Relaxed surfaces of InSiLi (F-43m)

Miller indices refer to the conventional cell with roughly a = 6.2 Å. A slab's termination, or an adsorbate's site, needn't be the most stable one. Unless it was free, the lattice is the bulk crystal's, which may come from another functional.

A (111) slab (4 In, 4 Li and 4 Si atoms), relaxed in r2SCAN+rVV10 with the first 4 atoms held:
12
Lattice="4.4041 0 0 -2.202 3.814 0 0 0 27.8246" pbc="T T F"
Si 2.202 1.271 12.564
In 0 0 13.463
Li 0 2.543 14.362
Si 0 0 16.16
Li 0.012 0.007 7.844
Si 0.012 2.55 8.841
In 2.213 1.278 9.745
Li 0.01 0.006 10.797
Li 2.202 1.271 15.529
In 0 2.543 17.262
Si 0 2.543 19.883
In 2.202 1.271 20.026

A (110) slab (7 In, 7 Li and 7 Si atoms), relaxed in r2SCAN+rVV10 with the first 9 atoms held:
21
Lattice="4.4041 0 0 0 6.2283 0 0 0 27.5522" pbc="T T F"
Si 0 0 11.574
Li 0 3.114 11.574
In 2.202 4.671 11.574
Li 2.202 0 13.776
In 0 1.557 13.776
Si 2.202 3.114 13.776
Si 0 0 15.978
Li 0 3.114 15.978
In 2.202 4.671 15.978
Si 0 0.221 6.933
Li 0 3.355 7.253
In 2.202 5.359 7.835
In 0 1.411 9.283
Si 2.202 3.12 9.372
Li 2.202 1.429 11.322
Li 2.202 1.429 16.23
Si 2.202 3.12 18.18
In 0 1.411 18.269
In 2.202 5.359 19.717
Li 0 3.355 20.299
Si 0 0.221 20.619

A (210) slab (10 In, 10 Li and 10 Si atoms), relaxed in r2SCAN+rVV10 with the first 10 atoms held:
30
Lattice="6.2283 0 0 -3.1141 6.9634 0 0 0 28.2669" pbc="T T F"
In 4.671 2.089 12.044
Li 0 0 12.741
Si 3.114 0 12.741
In 1.557 4.874 13.437
Si 0 2.785 14.133
Li 3.114 2.785 14.133
In 1.557 0.696 14.83
Li 0 5.571 15.526
Si 3.114 5.571 15.526
In -1.557 3.482 16.222
Li 3.174 6.021 8.095
Si -0.042 5.5 8.289
In 3.661 1.085 8.528
In 1.64 3.383 9.186
Li -1.466 3.562 9.237
Si -0.058 1.31 9.849
Li 1.465 6.067 10.569
In -1.404 6.213 10.577
Si 3.16 4.203 11.374
Li 1.492 2.191 11.876
Li 1.682 3.463 16.524
Si 3.206 1.276 16.811
Li -0.101 1.45 17.318
In 1.568 6.146 17.908
Li -1.509 6.219 17.989
Si -0.075 3.944 18.462
In 2.072 2.082 19.167
Si -0.106 0.438 19.84
Si 4.79 2.413 19.969
In -1.577 5.021 20.843

A (331) slab (10 In, 10 Li and 10 Si atoms), relaxed in r2SCAN+rVV10 with the first 12 atoms held:
30
Lattice="4.4041 0 0 2.202 9.5984 0 0 0 27.9142" pbc="T T F"
Si 4.404 1.01 11.457
In 4.404 9.093 11.814
Li 2.202 7.578 12.171
Si 2.202 4.547 12.885
In 4.404 3.031 13.243
Li 2.202 1.516 13.6
Si 4.404 8.083 14.314
In 2.202 6.567 14.672
Li 4.404 5.052 15.029
Si 4.404 2.021 15.743
In 2.202 0.505 16.1
Li 2.202 8.588 16.458
Si 2.202 9.431 6.999
Li 2.2 6.587 7.72
In 4.401 2.19 8.048
In 4.404 8.733 8.197
Si 2.2 3.793 8.281
Li 2.201 1.779 10.062
Si 4.402 6.954 10.149
Li 4.403 3.665 10.408
In 2.2 5.438 10.365
Li 2.202 3.504 15.685
Si 2.203 5.67 17.186
In 4.405 4.103 17.697
Li 4.41 1.05 18.403
Si 4.411 9.082 18.621
In 2.209 7.56 19.168
In 2.207 1.94 19.869
Si 4.409 3.282 20.202
Li 4.407 5.924 20.353

A (331) slab (10 In, 10 Li and 10 Si atoms), relaxed in r2SCAN+rVV10 with the first 12 atoms held:
30
Lattice="4.4041 0 0 2.202 9.5984 0 0 0 27.9142" pbc="T T F"
Si 4.404 1.01 11.457
In 4.404 9.093 11.814
Li 2.202 7.578 12.171
Si 2.202 4.547 12.885
In 4.404 3.031 13.243
Li 2.202 1.516 13.6
Si 4.404 8.083 14.314
In 2.202 6.567 14.672
Li 4.404 5.052 15.029
Si 4.404 2.021 15.743
In 2.202 0.505 16.1
Li 2.202 8.588 16.458
Si 2.193 9.473 7.154
Li 2.196 6.586 7.704
In 4.402 2.336 7.941
In 4.395 8.7 8.221
Si 2.199 3.827 8.265
Li 2.201 1.693 9.916
Si 4.4 6.94 10.172
Li 4.401 3.639 10.404
In 2.198 5.446 10.36
Li 2.202 3.502 15.684
Si 2.201 5.66 17.186
In 4.403 4.106 17.694
Li 4.402 1.043 18.405
Si 4.402 9.076 18.621
In 2.2 7.56 19.161
In 2.2 1.938 19.873
Si 4.402 3.264 20.193
Li 4.402 5.912 20.329
